Relaxed structures from a DFT study of the aqueous cleavage of the In-P bond of InCl2(H2O)-PH2 (a cluster model of InP) by water; 3 further explicit waters, hydrolysis

They can include metastable forms and fragments. Learned potentials proposed many of the starting structures.

The reactants' complex (2 Cl, 12 H, 1 In, 5 O and 1 P atoms, singlet), relaxed in B3LYP-D4 in a continuum of water:
21
pbc="F F F"
O -0.824 1.242 0.648
In -2.193 -0.449 0.337
Cl -3.989 0.811 -0.716
Cl -1.11 -1.552 -1.592
P -2.337 -1.76 2.465
O 1.313 0.251 1.891
O 0.114 2.281 -1.595
O 2.532 1.032 -1.724
O 1.854 -1.267 -0.336
H -0.484 1.648 -0.209
H -0.017 0.927 1.153
H -3.215 -2.725 1.897
H -3.393 -0.954 2.975
H 1.578 -0.386 1.185
H 1.033 -0.301 2.638
H 0.991 1.832 -1.717
H -0.429 1.986 -2.342
H 2.374 0.166 -1.281
H 2.831 0.808 -2.618
H 0.983 -1.514 -0.708
H 2.388 -2.076 -0.354

The products' complex (2 Cl, 12 H, 1 In, 5 O and 1 P atoms, singlet), relaxed in B3LYP-D4 in a continuum of water:
21
pbc="F F F"
O 0.312 -0.602 1.881
In -0.727 -0.544 0.074
Cl -1.761 -2.321 -1.176
Cl -0.914 1.682 -0.857
P 0.841 0.42 -3.972
O -1.409 0.7 3.48
O 2.755 0.175 1.01
O -2.646 -0.293 1.329
O 1.282 -0.947 -0.951
H 0.426 -1.52 2.176
H -1.567 0.229 4.313
H -0.53 0.37 -4.329
H 1.34 0.149 -5.272
H 0.962 1.83 -4.06
H -0.658 0.216 3.037
H 1.322 -0.583 -1.864
H 1.906 -0.03 1.487
H -3.338 0.257 0.926
H -2.387 0.148 2.186
H 2.813 1.143 0.994
H 1.977 -0.481 -0.413

An intermediate (2 Cl, 12 H, 1 In, 5 O and 1 P atoms, singlet), relaxed in B3LYP-D4 in a continuum of water:
21
pbc="F F F"
O 0.915 0.072 1.595
In -0.427 -0.849 0.224
Cl 0.618 -3.122 0.227
Cl -2.319 -1.206 1.817
P -2.025 -1.592 -1.815
O -0.151 2.465 1.955
O 2.865 0.965 0.055
O -1.227 1.287 -0.193
O 1.004 -0.165 -1.485
H 1.113 -0.521 2.336
H 0.3 1.572 2
H -3.075 -0.727 -2.179
H -2.721 -2.793 -1.584
H -1.429 -1.85 -3.064
H -0.753 2.491 2.714
H 1.807 0.255 -1.064
H 3.682 0.454 0.158
H -0.831 1.665 -0.996
H -0.927 1.872 0.559
H 2.244 0.627 0.766
H 1.336 -0.9 -2.026

A reactant or product on its own (2 Cl, 4 H, 1 In, 1 O and 1 P atoms, singlet), relaxed in B3LYP-D4 in a continuum of water:
9
pbc="F F F"
O -1.457 1.219 0.413
In -0.078 -0.555 0.003
P 2.156 0.456 -0.484
Cl -1.442 -1.635 -1.698
Cl -0.651 -1.696 2.074
H -1.4 1.918 -0.262
H -2.404 1.009 0.494
H 2.559 -0.665 -1.261
H 2.718 -0.049 0.721
